Relaxed structures: C2221 BaNb2O6(010) on I-42d CuGaS2(110)

1 cell of BaNb2O6(010) on 2 of CuGaS2(110), with [100] along [1-10]; the film is strained by +1.7% and −3.2% in the plane and +0.3% along its normal. The learned potential PET-MAD placed the film on the substrate, for up to three pairs of terminations. DFT then relaxed up to 6 Å on each side of the interface, with the rest of the substrate held and the rest of the film rigid, and the same atoms of each slab alone.

The interface (12 Ba, 24 Cu, 24 Ga, 24 Nb, 72 O and 48 S atoms), relaxed in r2SCAN+rVV10:
204
Lattice="4.3727 6.0972 0 -8.5019 6.0972 0 0 0 56" pbc="T T F"
S -3.189 2.337 7.396
S -5.254 8.434 7.396
S -7.486 5.406 7.72
S -1.048 5.406 7.72
Cu -1.369 3.237 8.249
Ga -5.573 6.471 8.241
Ga 0.864 6.471 8.241
Cu -3.434 9.334 8.249
Cu -6.149 8.968 9.417
Cu 0.289 8.968 9.417
S 0.088 2.283 9.628
S -4.242 5.25 9.595
S 2.195 5.25 9.595
Ga -2.126 6.092 9.593
Ga 4.312 6.092 9.593
S -1.976 8.38 9.628
S -3.174 2.287 11.462
Ga -1.013 3.061 11.472
S -7.455 5.346 11.479
S -1.018 5.346 11.479
Cu -5.294 6.093 11.457
Cu 1.143 6.093 11.457
S -5.239 8.384 11.462
Ga -3.078 9.158 11.472
Cu 0 0 13.348
S 0.029 2.285 13.35
Ga -4.251 3.049 13.348
Ga 2.186 3.049 13.348
S -4.22 5.337 13.346
S 2.218 5.337 13.346
Cu -2.065 6.097 13.348
S -2.035 8.382 13.35
S -3.187 2.288 15.226
Cu -1.032 3.049 15.224
S -1.003 5.334 15.222
Ga -5.283 6.097 15.224
Ga 1.154 6.097 15.224
S -5.252 8.385 15.226
Cu -3.097 9.146 15.224
S -3.067 11.431 15.222
Ga 0 0 17.099
S 0.031 2.288 17.098
Cu -4.251 3.049 17.099
Cu 2.186 3.049 17.099
S -4.221 5.334 17.101
S 2.216 5.334 17.101
Ga -2.065 6.097 17.099
S -2.033 8.385 17.098
Ga -1.032 3.049 18.975
S -7.438 5.337 18.977
S -1.001 5.337 18.977
Cu -5.283 6.097 18.975
Cu 1.154 6.097 18.975
S -5.254 8.382 18.974
S 1.183 8.382 18.974
Ga -3.097 9.146 18.975
S -4.22 5.337 20.849
S 2.218 5.337 20.849
Cu 0 0 20.851
S 0.029 2.285 20.853
Ga -4.251 3.049 20.851
Ga 2.186 3.049 20.851
Cu -2.065 6.097 20.851
S -2.035 8.382 20.853
S -3.187 2.288 22.729
Cu -1.032 3.049 22.727
S -1.003 5.334 22.725
Ga -5.283 6.097 22.727
Ga 1.154 6.097 22.727
S -5.252 8.385 22.729
Cu -3.097 9.146 22.727
S -3.067 11.431 22.725
Ga 0.009 0.034 24.592
S 0.026 2.312 24.59
Cu -4.24 3.064 24.608
Cu 2.177 3.067 24.594
S -4.209 5.345 24.633
S 2.227 5.349 24.623
Ga -2.044 6.096 24.606
S -2.016 8.388 24.561
Ga -3.185 9.193 26.35
Ga -1.005 3.041 26.511
S -0.928 5.34 26.473
S -7.382 5.362 26.456
S -5.283 8.339 26.458
S 1.213 8.35 26.458
Cu -5.153 6.046 26.638
Cu 1.308 6.042 26.64
Cu -2.473 6.177 27.85
Cu 3.994 6.199 27.885
Ga -4.299 3.084 28.211
Ga 2.11 3.155 28.239
S -2.09 8.392 28.171
S -0.013 2.278 28.382
S 2.138 5.33 28.63
S -4.308 5.289 28.65
O 0.446 8.251 29.826
O -5.587 8.486 29.849
Ba -2.624 8.183 31.135
O 0.447 3.319 31.403
O -2.413 3.615 31.442
O -7.144 6.739 31.389
O 2.878 7.062 31.381
Nb 1.091 7.825 31.467
Nb -6.306 8.57 31.517
O 0.157 6.118 31.558
O 3.02 4.281 31.828
Ba -4.777 5.146 31.827
Nb -0.86 4.522 31.97
Nb 4.138 5.814 31.967
O -4.786 7.759 32.503
O -0.411 8.653 32.507
O -2.314 6.04 32.622
O -2.883 10.398 32.58
O 1.69 7.731 33.706
O 1.615 2.553 33.76
O -0.704 4.295 33.79
O 4.074 6.083 33.785
O -3.622 4.344 34.275
O -5.899 5.957 34.262
Nb -2.253 5.792 34.52
Nb -5.378 7.815 34.483
Nb 0.21 8.593 34.466
Nb -2.911 10.635 34.491
Ba 1.702 5.139 34.773
O -0.686 6.864 34.801
O -4.485 9.552 34.769
O -3.508 6.97 35.248
O -1.666 9.442 35.205
Ba -0.534 2.12 35.377
O -1.827 4.778 36.2
O -3.345 11.616 36.194
O -3.48 2.499 36.266
O -6.061 7.8 36.262
Ba -4.769 5.147 37.097
O 0.747 3.88 37.214
O 2.583 6.412 37.214
O -0.21 6.491 37.664
O -4.961 9.904 37.654
Ba -2.583 8.194 37.833
Nb -1.015 4.661 37.925
Nb -4.151 11.728 37.924
Nb 1.26 7.612 37.968
Nb -6.429 8.778 37.971
O 0.578 1.303 38.198
O -1.621 2.894 38.201
O -2.623 5.556 38.704
O -5.058 7.319 38.718
O -0.11 9.075 38.72
O -2.548 10.835 38.701
O 1.94 2.955 39.871
O -0.476 4.756 39.891
O 3.809 5.533 39.886
O 1.393 7.339 39.872
O -1.46 7.407 40.389
O -3.71 8.984 40.384
Nb -5.199 7.587 40.617
Nb 0.033 8.803 40.616
Nb -2.08 5.658 40.664
Nb -3.087 10.733 40.665
Ba -0.519 2.096 40.756
O -2.862 3.807 40.936
O -6.685 6.491 40.928
O -3.856 6.405 41.366
O -1.313 9.987 41.363
Ba 1.667 5.147 41.487
O 0.36 7.827 42.339
O -5.531 8.567 42.333
O -1.294 5.548 42.405
O -3.875 10.848 42.401
Ba -2.578 8.194 43.223
O 0.391 3.342 43.356
O 2.944 6.951 43.354
Ba -4.767 5.148 43.749
O -2.427 3.471 43.804
O -7.111 6.826 43.801
Nb -0.838 4.526 44.097
Nb 1.054 7.84 44.118
Nb -6.216 8.56 44.116
Nb -4.322 11.872 44.096
O 2.813 4.329 44.321
O 0.523 5.966 44.324
O -2.431 6.059 44.842
O -2.731 10.331 44.84
O -4.747 7.719 44.877
O -0.417 8.672 44.884
O 1.627 2.549 46.04
O -0.802 4.286 45.995
O 4.139 6.005 45.993
O 1.714 7.744 46.038
Ba 1.668 5.148 46.69
Nb -2.324 5.853 46.664
Nb -2.838 10.537 46.662
O -6.268 6.054 47.046
O -3.269 4.237 47.051
Nb -5.442 7.866 47.181
Nb 0.277 8.529 47.179
O -0.725 6.703 47.254
O -4.437 9.689 47.253
O -3.629 6.987 47.365
O -1.536 9.402 47.37
Ba -0.517 2.098 47.467
O 1.225 8.101 48.608
O -6.385 8.286 48.613

The strained slab of C2221 BaNb2O6(010) alone (12 Ba, 24 Nb and 72 O atoms), relaxed in r2SCAN+rVV10:
108
Lattice="4.3727 6.0972 0 -8.5019 6.0972 0 0 0 32" pbc="T T F"
O -5.21 8.139 6.674
O 0.083 8.282 6.674
Ba -2.564 8.21 7.806
O 2.838 7.01 7.949
O 0.535 3.313 7.95
O -2.369 3.608 8.05
O -7.131 6.715 8.047
Nb 1.017 7.884 8.114
Nb -6.145 8.536 8.113
O 0.198 6.069 8.262
O -5.328 10.352 8.261
Nb -0.761 4.458 8.633
Ba -4.75 5.162 8.61
Nb 4.135 5.865 8.63
O -2.283 6.033 9.293
O -4.701 7.758 9.251
O -0.427 8.661 9.253
O -2.845 10.388 9.29
O 1.653 2.582 10.424
O 1.721 7.74 10.428
O -0.663 4.256 10.459
O 4.037 6.069 10.455
O -3.601 4.347 10.954
O -5.898 5.976 10.954
Nb -2.233 5.787 11.192
Nb -5.369 7.845 11.178
Nb 0.241 8.577 11.178
Nb -2.894 10.636 11.19
Ba 1.689 5.16 11.522
O -0.651 6.848 11.493
O -4.477 9.572 11.488
O -3.478 6.967 11.917
O -1.651 9.454 11.916
Ba -0.498 2.111 12.075
O -1.809 4.793 12.904
O -7.699 5.533 12.898
O -3.462 2.514 12.97
O -6.043 7.814 12.967
Ba -4.751 5.162 13.801
O 0.765 3.895 13.918
O 2.601 6.426 13.918
O -0.192 6.505 14.369
O -4.943 9.918 14.358
Ba -2.564 8.209 14.537
Nb -0.996 4.676 14.629
Nb -4.133 11.743 14.629
Nb 1.279 7.627 14.672
Nb -6.411 8.792 14.675
O 0.596 1.317 14.902
O -1.603 2.909 14.905
O -2.604 5.57 15.409
O -5.04 7.333 15.422
O -0.091 9.09 15.424
O -2.53 10.849 15.405
O 1.959 2.97 16.575
O -0.458 4.77 16.595
O 3.827 5.548 16.591
O 1.411 7.353 16.577
O -1.442 7.422 17.094
O -3.692 8.999 17.088
Nb -5.181 7.602 17.322
Nb 0.051 8.817 17.32
Nb -2.062 5.672 17.368
Nb -3.069 10.747 17.37
Ba -0.5 2.111 17.46
O -2.844 3.822 17.64
O -6.666 6.506 17.633
O -3.838 6.419 18.07
O -1.295 10.002 18.067
Ba 1.686 5.162 18.192
O 0.378 7.841 19.043
O -5.513 8.582 19.037
O -1.276 5.562 19.109
O -3.857 10.863 19.105
Ba -2.559 8.209 19.927
O 0.409 3.356 20.06
O 2.962 6.966 20.058
O -2.409 3.485 20.508
Ba -4.749 5.163 20.453
O -7.093 6.84 20.506
Nb -0.82 4.541 20.801
Nb 1.072 7.854 20.822
Nb -6.198 8.574 20.82
Nb -4.304 11.886 20.8
O 2.831 4.343 21.025
O 0.541 5.981 21.028
O -2.413 6.073 21.546
O -2.713 10.345 21.545
O -4.729 7.734 21.581
O -0.399 8.687 21.589
O 1.645 2.563 22.744
O -0.783 4.301 22.7
O 4.157 6.02 22.697
O 1.732 7.758 22.742
Ba 1.687 5.163 23.394
Nb -2.305 5.868 23.368
Nb -2.819 10.552 23.366
O -3.251 4.252 23.755
O -6.25 6.069 23.75
Nb -5.423 7.881 23.886
Nb 0.296 8.544 23.884
O -0.706 6.717 23.958
O -4.419 9.704 23.957
O -3.61 7.002 24.069
O -1.518 9.416 24.074
Ba -0.498 2.113 24.171
O 1.243 8.116 25.312
O -6.367 8.301 25.317
